Relaxed structures from a DFT study of HCHO adsorbed on bare NiSi(010), in the setting Pnma, whose b is the shortest axis

They can include metastable forms and reference structures, such as a clean host or a free molecule. Learned potentials proposed many of the starting structures, and made any amorphous part.

A slab (CH2Ni40OSi40), relaxed in r2SCAN+rVV10 with the first 32 atoms held:
84
Lattice="10.1792 0 0 0 11.0949 0 0 0 24" pbc="T T F"
Si 4.181 0.468 5
Si 9.271 0.468 5
Si 1.636 2.305 5
Si 6.726 2.305 5
Ni 5.048 3.819 5
Ni 10.138 3.819 5
Ni 2.503 4.502 5
Ni 7.593 4.502 5
Si 4.181 6.016 5
Si 9.271 6.016 5
Si 1.636 7.853 5
Si 6.726 7.853 5
Ni 5.048 9.367 5
Ni 10.138 9.367 5
Ni 2.503 10.049 5
Ni 7.593 10.049 5
Ni 2.586 1.046 6.674
Ni 7.676 1.046 6.674
Ni 0.041 1.728 6.674
Ni 5.131 1.728 6.674
Si 3.453 3.242 6.674
Si 8.543 3.242 6.674
Si 0.908 5.079 6.674
Si 5.998 5.079 6.674
Ni 2.586 6.593 6.674
Ni 7.676 6.593 6.674
Ni 0.041 7.276 6.674
Ni 5.131 7.276 6.674
Si 3.453 8.79 6.674
Si 8.543 8.79 6.674
Si 0.908 10.627 6.674
Si 5.998 10.627 6.674
Si 4.191 0.332 8.234
Si 9.261 0.329 8.21
Si 1.645 2.447 8.218
Si 6.717 2.432 8.224
Ni 7.558 9.971 8.341
Ni 5.026 3.899 8.358
Ni 10.108 3.902 8.352
Ni 2.49 4.579 8.375
Ni 7.571 4.577 8.37
Si 4.176 6.097 8.411
Si 9.243 6.085 8.386
Si 1.635 7.784 8.393
Si 6.719 7.758 8.435
Ni 5.031 9.282 8.369
Ni 10.122 9.294 8.351
Ni 2.484 9.959 8.387
Ni 2.595 1.058 9.702
Ni 7.67 1.059 9.701
Ni 0.042 1.719 9.658
Ni 5.141 1.706 9.733
Si 3.448 3.168 9.938
Si 8.521 3.179 9.925
Si 0.878 10.722 9.905
Si 5.973 10.679 9.937
Si 0.88 5.047 10.136
Ni 0.016 7.261 10.097
Si 8.568 8.851 10.123
Si 6.067 5.042 10.151
Ni 2.54 6.623 10.171
Ni 5.102 7.239 10.215
Si 3.437 8.798 10.19
Ni 7.678 6.657 10.271
Ni 10.094 3.442 11.505
Ni 5.059 3.49 11.509
Ni 2.42 4.226 11.548
Ni 2.421 10.34 11.498
Ni 7.57 10.407 11.512
Si 4.211 0.744 11.594
Si 9.319 0.889 11.613
Si 1.723 2.011 11.596
Si 6.876 2.058 11.613
Ni 7.609 4.276 11.595
Si 4.138 5.613 11.581
Si 6.704 8.256 11.647
Ni 4.969 9.645 11.593
Ni 10.03 9.758 11.555
Si 1.443 8.164 11.711
Si 9.363 5.754 11.776
O 1.171 7.385 13.15
C 0.022 6.546 13.354
H 9.438 7.127 13.888
H 0.335 5.727 14.008

A slab (CH2Ni40OSi40), relaxed in r2SCAN+rVV10 with the first 32 atoms held:
84
Lattice="10.1792 0 0 0 11.0949 0 0 0 24" pbc="T T F"
Si 4.181 0.468 5
Si 9.271 0.468 5
Si 1.636 2.305 5
Si 6.726 2.305 5
Ni 5.048 3.819 5
Ni 10.138 3.819 5
Ni 2.503 4.502 5
Ni 7.593 4.502 5
Si 4.181 6.016 5
Si 9.271 6.016 5
Si 1.636 7.853 5
Si 6.726 7.853 5
Ni 5.048 9.367 5
Ni 10.138 9.367 5
Ni 2.503 10.049 5
Ni 7.593 10.049 5
Ni 2.586 1.046 6.674
Ni 7.676 1.046 6.674
Ni 0.041 1.728 6.674
Ni 5.131 1.728 6.674
Si 3.453 3.242 6.674
Si 8.543 3.242 6.674
Si 0.908 5.079 6.674
Si 5.998 5.079 6.674
Ni 2.586 6.593 6.674
Ni 7.676 6.593 6.674
Ni 0.041 7.276 6.674
Ni 5.131 7.276 6.674
Si 3.453 8.79 6.674
Si 8.543 8.79 6.674
Si 0.908 10.627 6.674
Si 5.998 10.627 6.674
Si 4.19 5.863 8.206
Si 9.275 5.888 8.225
Si 1.629 7.996 8.208
Si 6.726 7.993 8.219
Ni 2.476 4.414 8.348
Si 4.162 0.564 8.419
Si 9.242 0.556 8.406
Si 1.623 2.223 8.408
Si 6.717 2.205 8.438
Ni 5.035 3.73 8.373
Ni 10.118 3.744 8.368
Ni 7.569 4.417 8.35
Ni 10.105 9.448 8.358
Ni 5.012 9.454 8.353
Ni 2.486 10.131 8.358
Ni 7.573 10.13 8.398
Ni 2.594 6.603 9.642
Ni 7.677 6.605 9.688
Ni 0.051 7.273 9.723
Ni 5.119 7.262 9.672
Si 0.89 5.15 9.926
Si 5.976 5.149 9.929
Si 3.401 8.726 9.948
Si 8.533 8.706 9.949
Si 0.927 10.578 10.112
Si 5.998 10.569 10.149
Ni 2.541 1.099 10.223
Ni 0.004 1.687 10.178
Ni 5.079 1.675 10.246
Si 3.482 3.324 10.158
Si 8.557 3.31 10.151
Ni 7.632 1.101 10.291
Ni 2.47 4.93 11.539
Ni 7.55 4.896 11.545
Ni 4.999 8.96 11.53
Si 4.099 0.013 11.633
Si 1.595 2.736 11.621
Ni 10.063 4.133 11.59
Ni 4.976 4.154 11.609
Si 9.365 6.338 11.635
Si 4.295 6.378 11.617
Si 1.718 7.398 11.586
Si 6.812 7.495 11.616
Ni 10.173 8.991 11.597
Ni 7.51 9.73 11.564
Si 9.233 0.096 11.675
Si 6.678 2.728 11.667
Ni 2.37 9.677 11.668
O 9.921 0.214 13.192
C 0.425 10.05 13.232
H 1.49 10.251 13.478
H 0.014 9.4 14.009

A slab (CH2Ni40OSi40), relaxed in rev-vdW-DF2 with the first 32 atoms held:
84
Lattice="10.2708 0 0 0 11.1947 0 0 0 24.216" pbc="T T F"
Si 4.219 0.472 5.045
Si 9.354 0.472 5.045
Si 1.651 2.326 5.045
Si 6.787 2.326 5.045
Ni 5.093 3.853 5.045
Ni 10.229 3.853 5.045
Ni 2.526 4.543 5.045
Ni 7.661 4.543 5.045
Si 4.219 6.07 5.045
Si 9.354 6.07 5.045
Si 1.651 7.924 5.045
Si 6.787 7.924 5.045
Ni 5.093 9.451 5.045
Ni 10.229 9.451 5.045
Ni 2.526 10.139 5.045
Ni 7.661 10.139 5.045
Ni 2.609 1.055 6.734
Ni 7.745 1.055 6.734
Ni 0.041 1.744 6.734
Ni 5.177 1.744 6.734
Si 3.484 3.271 6.734
Si 8.62 3.271 6.734
Si 0.916 5.125 6.734
Si 6.052 5.125 6.734
Ni 2.609 6.652 6.734
Ni 7.745 6.652 6.734
Ni 0.041 7.341 6.734
Ni 5.177 7.341 6.734
Si 3.484 8.869 6.734
Si 8.62 8.869 6.734
Si 0.916 10.723 6.734
Si 6.052 10.723 6.734
Si 6.762 7.993 8.341
Si 9.341 0.505 8.441
Si 1.629 2.288 8.447
Si 6.754 2.287 8.438
Ni 5.075 3.816 8.42
Ni 10.216 3.819 8.433
Ni 2.507 4.507 8.415
Ni 7.643 4.494 8.428
Si 4.183 6.02 8.356
Si 9.35 6.002 8.356
Si 1.648 7.979 8.374
Ni 5.065 9.494 8.401
Ni 10.219 9.495 8.447
Ni 2.513 10.183 8.411
Ni 7.647 10.175 8.415
Si 4.206 0.529 8.464
Ni 7.734 6.662 9.907
Ni 5.155 7.338 9.931
Si 6.026 5.171 10.027
Ni 2.617 6.689 10.011
Ni 0.047 7.326 9.965
Si 8.601 8.793 10.022
Ni 7.73 1.059 10.137
Si 0.943 5.164 10.065
Si 3.473 8.866 10.059
Si 6.056 10.702 10.142
Ni 2.603 1.085 10.184
Ni 0.015 1.71 10.19
Si 3.535 3.278 10.151
Si 8.605 3.256 10.167
Si 0.934 10.739 10.173
Ni 5.191 1.7 10.26
Ni 10.18 3.981 11.622
Ni 2.55 4.67 11.62
Ni 7.604 4.716 11.571
Ni 5.062 9.305 11.626
Ni 10.15 9.364 11.58
Ni 7.561 9.892 11.607
Si 1.643 2.567 11.699
Ni 5.099 3.963 11.653
Si 4.328 6.14 11.745
Si 9.378 6.135 11.699
Si 6.764 7.717 11.741
Si 1.64 7.893 11.722
Ni 2.47 10.031 11.679
Si 4.21 0.256 11.773
Si 9.192 0.276 11.793
Si 6.856 2.493 11.842
O 8.898 1.039 13.255
C 7.649 1.726 13.457
H 6.923 1.034 13.921
H 7.838 2.551 14.162

A slab (CH2Ni40OSi40), relaxed in vdW-DF2 with the first 32 atoms held:
84
Lattice="10.5823 0 0 0 11.5342 0 0 0 24.9504" pbc="T T F"
Si 4.347 0.486 5.198
Si 9.638 0.486 5.198
Si 1.701 2.396 5.198
Si 6.992 2.396 5.198
Ni 5.248 3.97 5.198
Ni 10.54 3.97 5.198
Ni 2.602 4.68 5.198
Ni 7.894 4.68 5.198
Si 4.347 6.254 5.198
Si 9.638 6.254 5.198
Si 1.701 8.164 5.198
Si 6.992 8.164 5.198
Ni 5.248 9.738 5.198
Ni 10.54 9.738 5.198
Ni 2.602 10.447 5.198
Ni 7.894 10.447 5.198
Ni 2.688 1.087 6.938
Ni 7.98 1.087 6.938
Ni 0.043 1.796 6.938
Ni 5.334 1.796 6.938
Si 3.59 3.37 6.938
Si 8.881 3.37 6.938
Si 0.944 5.28 6.938
Si 6.236 5.28 6.938
Ni 2.688 6.854 6.938
Ni 7.98 6.854 6.938
Ni 0.043 7.564 6.938
Ni 5.334 7.564 6.938
Si 3.59 9.138 6.938
Si 8.881 9.138 6.938
Si 0.944 11.048 6.938
Si 6.236 11.048 6.938
Si 4.294 6.225 8.623
Si 9.61 6.213 8.632
Si 1.677 8.203 8.639
Si 6.952 8.207 8.618
Ni 5.24 9.78 8.648
Ni 2.613 10.443 8.643
Si 4.333 0.497 8.679
Si 9.611 0.475 8.657
Si 1.666 2.409 8.651
Si 6.95 2.402 8.652
Ni 5.247 3.983 8.664
Ni 10.548 3.993 8.67
Ni 2.603 4.641 8.658
Ni 7.897 4.627 8.694
Ni 10.549 9.784 8.699
Ni 7.897 10.431 8.659
Si 6.204 5.357 10.344
Ni 7.939 6.89 10.297
Ni 0.026 7.526 10.348
Ni 5.276 7.535 10.305
Si 8.881 9.038 10.332
Ni 2.679 1.144 10.384
Ni 7.951 1.11 10.376
Ni 0.018 1.728 10.421
Si 3.642 3.322 10.407
Si 8.888 3.275 10.425
Si 0.989 5.347 10.374
Ni 2.663 6.93 10.375
Si 3.588 9.117 10.373
Si 0.998 11.109 10.408
Si 6.229 11.09 10.389
Ni 5.33 1.73 10.509
Ni 7.851 4.722 11.8
Ni 10.468 9.785 11.85
Ni 7.803 10.281 11.835
Ni 5.257 4.024 11.918
Ni 10.526 4.024 11.867
Ni 2.621 4.688 11.892
Ni 5.215 9.731 11.903
Ni 2.569 10.408 11.947
Si 1.692 2.565 12.026
Si 9.614 6.153 12.013
Si 4.313 0.342 12.128
Si 9.446 0.34 12.104
Si 7.039 2.541 12.145
Si 4.378 6.173 12.071
Si 6.91 8.156 12.071
Si 1.642 8.29 12.063
O 9.128 1.131 13.557
C 7.819 1.765 13.779
H 7.143 1.028 14.223
H 7.982 2.568 14.499

A slab (CH2Ni40OSi40), relaxed in RPBE with the first 32 atoms held:
84
Lattice="10.3644 0 0 0 11.2968 0 0 0 24.4368" pbc="T T F"
Si 4.257 0.476 5.091
Si 9.44 0.476 5.091
Si 1.666 2.347 5.091
Si 6.848 2.347 5.091
Ni 5.14 3.889 5.091
Ni 10.322 3.889 5.091
Ni 2.549 4.584 5.091
Ni 7.731 4.584 5.091
Si 4.257 6.125 5.091
Si 9.44 6.125 5.091
Si 1.666 7.996 5.091
Si 6.848 7.996 5.091
Ni 5.14 9.537 5.091
Ni 10.322 9.537 5.091
Ni 2.549 10.232 5.091
Ni 7.731 10.232 5.091
Ni 2.633 1.065 6.795
Ni 7.816 1.065 6.795
Ni 0.042 1.759 6.795
Ni 5.224 1.759 6.795
Si 3.516 3.301 6.795
Si 8.699 3.301 6.795
Si 0.924 5.171 6.795
Si 6.107 5.171 6.795
Ni 2.633 6.713 6.795
Ni 7.816 6.713 6.795
Ni 0.042 7.408 6.795
Ni 5.224 7.408 6.795
Si 3.516 8.95 6.795
Si 8.699 8.95 6.795
Si 0.924 10.82 6.795
Si 6.107 10.82 6.795
Si 4.25 5.95 8.335
Si 9.443 5.948 8.336
Si 1.667 8.182 8.343
Si 6.84 8.172 8.329
Si 9.433 0.569 8.55
Si 6.817 2.261 8.539
Ni 5.111 3.787 8.527
Ni 10.305 3.791 8.534
Ni 2.519 4.468 8.523
Ni 7.692 4.48 8.501
Ni 5.099 9.641 8.498
Ni 10.292 9.66 8.543
Ni 2.527 10.344 8.536
Ni 7.711 10.326 8.504
Si 4.25 0.595 8.6
Si 1.654 2.239 8.57
Ni 2.633 6.738 9.799
Ni 7.81 6.728 9.766
Ni 0.044 7.396 9.797
Ni 5.216 7.381 9.789
Si 6.086 5.238 10.084
Si 0.907 5.267 10.086
Si 8.665 8.848 10.064
Si 3.488 8.874 10.086
Ni 7.782 1.088 10.288
Si 8.666 3.352 10.334
Si 6.153 10.735 10.333
Ni 2.591 1.106 10.429
Ni 10.346 1.725 10.379
Si 3.612 3.355 10.372
Si 0.89 10.799 10.414
Ni 5.224 1.682 10.492
Si 1.604 2.826 11.731
Ni 2.552 5.005 11.695
Ni 7.693 5.026 11.711
Ni 5.114 9.087 11.704
Ni 10.23 9.161 11.717
Ni 5.178 4.166 11.823
Ni 10.228 4.242 11.757
Si 4.415 6.437 11.777
Si 9.532 6.511 11.782
Si 6.917 7.51 11.797
Si 1.721 7.632 11.763
Ni 7.623 9.766 11.784
Ni 2.46 9.881 11.792
Si 4.217 11.294 11.81
Si 9.199 0.133 11.919
Si 6.955 2.633 11.989
O 8.921 0.907 13.396
C 7.82 1.832 13.589
H 7.035 1.315 14.166
H 8.201 2.661 14.205
